Relaxed crystal structures

Sc3ZrSi8 (Pmm2), relaxed in r2SCAN:
{"group": "Pmm2", "cell": {"a": 3.667, "b": 3.721, "c": 14.773}, "sites": [["Sc", "1a", 0, 0, 0], ["Sc", "1b", 0, 0.5, 0.5008], ["Sc", "1c", 0.5, 0, 0.2081], ["Zr", "1d", 0.5, 0.5, 0.7081], ["Si", "1a", 0, 0, 0.3541], ["Si", "1a", 0, 0, 0.653], ["Si", "1b", 0, 0.5, 0.1543], ["Si", "1b", 0, 0.5, 0.8543], ["Si", "1c", 0.5, 0, 0.5502], ["Si", "1c", 0.5, 0, 0.8535], ["Si", "1d", 0.5, 0.5, 0.0547], ["Si", "1d", 0.5, 0.5, 0.3544]]}

ScNiSi (Pnma), relaxed in r2SCAN:
{"group": "Pnma", "cell": {"a": 6.413, "b": 3.987, "c": 6.909}, "sites": [["Sc", "4c", 0.0075, 0.25, 0.203], ["Ni", "4c", 0.3172, 0.25, 0.9211], ["Si", "4c", 0.1989, 0.25, 0.5936]]}

Sc4Ga3Si (Pmm2), relaxed in r2SCAN:
{"group": "Pmm2", "cell": {"a": 3.806, "b": 4.046, "c": 10.106}, "sites": [["Sc", "1a", 0, 0, 0], ["Sc", "1b", 0, 0.5, 0.5001], ["Sc", "1c", 0.5, 0, 0.2733], ["Sc", "1d", 0.5, 0.5, 0.7797], ["Ga", "1a", 0, 0, 0.72], ["Ga", "1b", 0, 0.5, 0.2177], ["Ga", "1c", 0.5, 0, 0.5565], ["Si", "1d", 0.5, 0.5, 0.0587]]}

ScAlSi (Cmcm), relaxed in r2SCAN:
{"group": "Cmcm", "cell": {"a": 3.889, "b": 9.689, "c": 5.472}, "sites": [["Sc", "4c", 0, 0.3058, 0.25], ["Al", "4a", 0, 0, 0], ["Si", "4c", 0, 0.6066, 0.25]]}

Sc5Pt4Si6 (Immm), relaxed in r2SCAN:
{"group": "Immm", "cell": {"a": 4.001, "b": 9.363, "c": 13.259}, "sites": [["Sc", "2a", 0, 0, 0], ["Sc", "4h", 0, 0.1723, 0.5], ["Sc", "4i", 0, 0, 0.2748], ["Pt", "8l", 0, 0.2658, 0.1656], ["Si", "4j", 0.5, 0, 0.4118], ["Si", "8l", 0, 0.3748, 0.3506]]}
